Relaxed surfaces of MnTiO3 (R-3)

Miller indices refer to the conventional cell with roughly a = 5.1 Å, c = 14.3 Å. A slab's termination, or an adsorbate's site, needn't be the most stable one. Unless it was free, the lattice is the bulk crystal's, which may come from another functional.

A (0001) slab (6 Mn, 18 O and 6 Ti atoms), relaxed in r2SCAN+rVV10:
30
Lattice="5.1061 0 0 -2.5531 4.422 0 0 0 28.1467" pbc="T T F"
Mn 0 0 7.866
O 3.213 0.041 8.254
O 0.982 1.619 8.254
O 3.464 2.762 8.254
Ti 0 2.948 9.11
Ti 2.553 1.474 9.544
O -0.883 1.634 10.449
O 1.58 2.84 10.449
O -0.696 4.37 10.449
Mn 0 0 11.384
Mn 0 2.948 12.06
O 3.549 0.11 12.969
O 0.874 1.294 12.969
O 3.236 3.018 12.969
Ti 2.553 1.474 13.784
Ti 0 0 14.364
O 1.679 0.18 15.179
O 4.111 1.364 15.179
O 1.87 2.878 15.179
Mn 0 2.948 16.087
Mn 2.553 1.474 16.764
O 0.696 1.526 17.699
O -1.579 3.056 17.699
O 0.883 4.262 17.699
Ti 0 0 18.603
Ti 0 2.948 19.037
O -0.66 1.433 19.893
O 1.642 3.134 19.893
O -0.982 4.277 19.893
Mn 2.553 1.474 20.282

A (0001) slab with Mn2 beyond the crystal's formula (14 Mn, 36 O and 12 Ti atoms), relaxed in r2SCAN+rVV10:
62
Lattice="5.1061 0 0 0 8.8441 0 0 0 29.545" pbc="T T F"
Mn 5.091 0.211 7.486
Mn 0 2.943 8.018
Mn 2.535 7.405 8.4
O 3.564 0.148 8.931
O 0.916 4.499 8.937
O 3.432 5.758 8.934
O 0.645 7.458 8.925
O 0.895 1.3 9.011
O 3.285 2.979 8.974
Ti 2.568 1.539 9.843
Ti 5.095 5.844 9.778
Ti 2.547 4.419 10.169
Ti 0.021 8.839 10.396
O 1.878 2.895 11.146
O 4.201 4.615 11.122
O 1.556 5.774 11.102
O 1.687 0.147 11.207
O 4.12 1.352 11.199
O 4.42 7.305 11.178
Mn 0.003 2.982 12.047
Mn 2.549 7.317 12.082
Mn 0.001 5.887 12.749
Mn 2.554 1.463 12.792
O 0.68 1.532 13.668
O 3.555 3.057 13.655
O 0.877 4.235 13.653
O 3.236 5.956 13.666
O 0.993 7.465 13.679
O 3.43 8.647 13.681
Ti 2.554 4.41 14.482
Ti 0.001 8.835 14.496
Ti 0.003 2.936 15.048
Ti 2.552 7.361 15.064
O 4.426 1.396 15.877
O 1.68 3.116 15.865
O 4.111 4.301 15.868
O 1.874 5.814 15.879
O 4.231 7.545 15.89
O 1.557 8.719 15.889
Mn 2.558 1.457 16.78
Mn 5.105 5.892 16.772
Mn 2.57 4.44 17.474
Mn 5.094 8.802 17.486
O 0.67 4.472 18.325
O 3.254 0.05 18.448
O 0.977 1.561 18.373
O 3.421 2.752 18.359
O 3.556 6.028 18.388
O 0.908 7.191 18.423
Ti 5.102 2.962 19.164
Ti 2.574 7.327 19.347
Ti 2.525 1.463 19.74
Ti 0.037 5.898 19.743
O 1.533 2.85 20.554
O 4.396 4.352 20.56
O 1.691 5.968 20.556
O 4.165 7.217 20.618
O 1.864 8.814 20.612
O 4.197 1.704 20.652
Mn 5.086 0.011 21.117
Mn 2.561 4.414 21.537
Mn 0.002 3.101 22.074

A (0001) slab with Mn2O2 beyond the crystal's formula (10 Mn, 26 O and 8 Ti atoms), relaxed in r2SCAN+rVV10:
44
Lattice="5.1061 0 0 0 8.8441 0 0 0 26.633" pbc="T T F"
O 4.093 3.725 7.526
Mn 2.601 4.249 8.398
Mn 5.073 2.877 8.848
Mn 2.591 7.386 9.425
O 3.51 0.19 9.825
O 1.077 4.539 9.781
O 3.478 5.683 9.81
O 0.685 7.406 9.82
O 0.86 1.416 9.886
O 3.279 3.013 10.008
Ti 2.5 1.478 10.721
Ti 0.061 5.885 10.655
Ti 5.073 0.035 11.112
Ti 2.586 4.389 11.29
O 1.642 0.156 12.014
O 1.575 5.805 12.045
O 4.395 7.311 11.979
O 4.096 1.318 12.088
O 1.865 2.904 12.138
O 4.265 4.622 12.076
Mn 5.079 2.928 12.954
Mn 2.565 7.385 12.978
Mn 2.579 1.496 13.679
Mn 5.094 5.884 13.655
O 0.687 1.52 14.495
O 3.562 3.106 14.545
O 0.91 4.268 14.619
O 0.977 7.463 14.589
O 3.393 8.646 14.557
O 3.263 5.957 14.654
Ti 5.072 0.035 15.343
Ti 2.585 4.389 15.521
Ti 0.052 2.946 15.912
Ti 2.491 7.383 15.978
O 4.379 1.411 16.625
O 1.692 3.008 16.748
O 4.148 4.234 16.808
O 1.868 5.862 16.813
O 4.18 7.586 16.823
O 1.476 8.73 16.852
Mn 5.067 5.883 17.208
Mn 2.586 1.547 17.785
Mn 5.057 0.177 18.235
O 3.567 0.701 19.108
